Relaxed crystal structures

Rb3Ge2Br7 (P21/c), relaxed in r2SCAN+rVV10:
{"group": "P2_1/c", "cell": {"a": 9.966, "b": 12.61, "c": 13.091, "beta": 101.09}, "sites": [["Rb", "4e", 0.0508, 0.1773, 0.4667], ["Rb", "4e", 0.2797, 0.6828, 0.3616], ["Rb", "4e", 0.3869, 0.1933, 0.8119], ["Ge", "4e", 0.1765, 0.0081, 0.146], ["Ge", "4e", 0.3601, 0.5455, 0.0717], ["Br", "4e", 0.083, 0.1889, 0.2004], ["Br", "4e", 0.1623, 0.0586, 0.9557], ["Br", "4e", 0.1774, 0.006, 0.6731], ["Br", "4e", 0.1984, 0.5566, 0.8982], ["Br", "4e", 0.2747, 0.7263, 0.614], ["Br", "4e", 0.412, 0.1623, 0.5474], ["Br", "4e", 0.4295, 0.0558, 0.1955]]}

RbGe (P-43n), relaxed in r2SCAN+rVV10:
{"group": "P-43n", "cell": {"a": 13.104}, "sites": [["Rb", "8e", 0.3324, 0.3324, 0.3324], ["Rb", "24i", 0.3355, 0.1411, 0.0642], ["Ge", "8e", 0.069, 0.069, 0.069], ["Ge", "24i", 0.0636, 0.3181, 0.4249]]}

CsRbGeCl6 (F-43m), relaxed in r2SCAN+rVV10:
{"group": "F-43m", "cell": {"a": 9.995}, "sites": [["Rb", "4c", 0.25, 0.25, 0.25], ["Cs", "4d", 0.75, 0.75, 0.75], ["Ge", "4a", 0, 0, 0], ["Cl", "24f", 0.2314, 0, 0]]}

Rb16PdGe7Cl46 (I4/mmm), relaxed in r2SCAN+rVV10:
{"group": "I4/mmm", "cell": {"a": 13.961, "c": 19.319}, "sites": [["Rb", "16n", 0, 0.2507, 0.1212], ["Rb", "16n", 0, 0.2492, 0.3741], ["Pd", "2a", 0, 0, 0], ["Ge", "2b", 0, 0, 0.5], ["Ge", "4c", 0, 0.5, 0], ["Ge", "8f", 0.25, 0.25, 0.25], ["Cl", "8h", 0.1169, 0.1169, 0], ["Cl", "8h", 0.3831, 0.3831, 0], ["Cl", "4e", 0, 0, 0.3807], ["Cl", "16l", 0.1173, 0.3834, 0], ["Cl", "8g", 0, 0.5, 0.1192], ["Cl", "16m", 0.2529, 0.2529, 0.1313], ["Cl", "16m", 0.1323, 0.1323, 0.2464], ["Cl", "16k", 0.1332, 0.6332, 0.25]]}

Rb2PdGe2Cl12 (C2/m), relaxed in r2SCAN+rVV10:
{"group": "C2/m", "cell": {"a": 11.335, "b": 7.409, "c": 11.884, "beta": 94.38}, "sites": [["Rb", "4i", 0.3498, 0, 0.0917], ["Pd", "2a", 0, 0, 0], ["Ge", "4i", 0.8046, 0, 0.4029], ["Cl", "8j", 0.0962, 0.2217, 0.1105], ["Cl", "8j", 0.8724, 0.2308, 0.3249], ["Cl", "4i", 0.6182, 0, 0.3863], ["Cl", "4i", 0.8626, 0, 0.5759]]}

Rb6PdGe4Cl24 (C2/m), relaxed in r2SCAN+rVV10:
{"group": "C2/m", "cell": {"a": 11.849, "b": 7.021, "c": 24.964, "beta": 104.93}, "sites": [["Rb", "4i", 0.3826, 0, 0.0569], ["Rb", "4i", 0.1296, 0, 0.171], ["Rb", "4i", 0.859, 0, 0.2837], ["Pd", "2a", 0, 0, 0], ["Ge", "4i", 0.4969, 0, 0.232], ["Ge", "4i", 0.2999, 0, 0.4438], ["Cl", "8j", 0.1204, 0.2307, 0.0511], ["Cl", "8j", 0.3871, 0.2343, 0.175], ["Cl", "4i", 0.624, 0, 0.1766], ["Cl", "8j", 0.604, 0.2337, 0.2871], ["Cl", "4i", 0.3638, 0, 0.2842], ["Cl", "8j", 0.3656, 0.2482, 0.4145], ["Cl", "4i", 0.1156, 0, 0.4192], ["Cl", "4i", 0.355, 0, 0.5314]]}

Rb6PdGe4Cl24 (C2/m), relaxed in r2SCAN+rVV10:
{"group": "C2/m", "cell": {"a": 11.886, "b": 6.991, "c": 24.35, "beta": 98.31}, "sites": [["Rb", "4i", 0.0874, 0, 0.1711], ["Rb", "4i", 0.2118, 0, 0.7139], ["Rb", "4i", 0.3684, 0, 0.0572], ["Pd", "2a", 0, 0, 0], ["Ge", "4i", 0.3214, 0, 0.4415], ["Ge", "4i", 0.4396, 0, 0.2322], ["Cl", "4i", 0.1502, 0, 0.4042], ["Cl", "4i", 0.2944, 0, 0.2851], ["Cl", "4i", 0.3296, 0, 0.529], ["Cl", "4i", 0.4205, 0, 0.8235], ["Cl", "8j", 0.0336, 0.2655, 0.287], ["Cl", "8j", 0.0948, 0.2516, 0.5815], ["Cl", "8j", 0.1078, 0.2314, 0.0511], ["Cl", "8j", 0.1568, 0.2649, 0.8243]]}

Rb6PdGe4Cl24 (C2/m), relaxed in r2SCAN:
{"group": "C2/m", "cell": {"a": 12.028, "b": 7.111, "c": 25.454, "beta": 97.74}, "sites": [["Rb", "4i", 0.0876, 0, 0.166], ["Rb", "4i", 0.2139, 0, 0.7242], ["Rb", "4i", 0.3686, 0, 0.0553], ["Pd", "2a", 0, 0, 0], ["Ge", "4i", 0.321, 0, 0.4343], ["Ge", "4i", 0.4385, 0, 0.2255], ["Cl", "4i", 0.1532, 0, 0.3973], ["Cl", "4i", 0.2946, 0, 0.2765], ["Cl", "4i", 0.3258, 0, 0.5179], ["Cl", "4i", 0.4224, 0, 0.8281], ["Cl", "8j", 0.0307, 0.2684, 0.2776], ["Cl", "8j", 0.0957, 0.2561, 0.5879], ["Cl", "8j", 0.1055, 0.2282, 0.0488], ["Cl", "8j", 0.1561, 0.2689, 0.8287]]}

Rb6PdGe4Cl24 (Cm), relaxed in r2SCAN+rVV10:
{"group": "Cm", "cell": {"a": 11.849, "b": 6.983, "c": 24.347, "beta": 97.96}, "sites": [["Rb", "2a", 0.3581, 0, 0.0604], ["Rb", "2a", 0.656, 0, 0.9402], ["Rb", "2a", 0.0752, 0, 0.1725], ["Rb", "2a", 0.8117, 0, 0.2889], ["Rb", "2a", 0.9563, 0, 0.8233], ["Rb", "2a", 0.254, 0, 0.7086], ["Pd", "2a", 0.4454, 0, 0.2309], ["Ge", "2a", 0.0068, 0, -0.0006], ["Ge", "2a", 0.6036, 0, 0.7627], ["Ge", "2a", 0.3849, 0, 0.4315], ["Ge", "2a", 0.7266, 0, 0.5518], ["Cl", "4b", 0.103, 0.2359, 0.0547], ["Cl", "4b", 0.9126, 0.2344, 0.944], ["Cl", "2a", 0.8657, 0, 0.0545], ["Cl", "2a", 0.1505, 0, 0.9448], ["Cl", "4b", 0.5561, 0.2324, 0.2799], ["Cl", "4b", 0.3355, 0.232, 0.181], ["Cl", "4b", 0.4772, 0.2498, 0.4169], ["Cl", "2a", 0.2294, 0, 0.3772], ["Cl", "2a", 0.3567, 0, 0.5155], ["Cl", "4b", 0.6991, 0.2336, 0.8188], ["Cl", "2a", 0.4617, 0, 0.8189], ["Cl", "4b", 0.5085, 0.2344, 0.7083], ["Cl", "2a", 0.7477, 0, 0.7086], ["Cl", "2a", 0.8943, 0, 0.5938], ["Cl", "4b", 0.6365, 0.2459, 0.5722], ["Cl", "2a", 0.7347, 0, 0.4653]]}
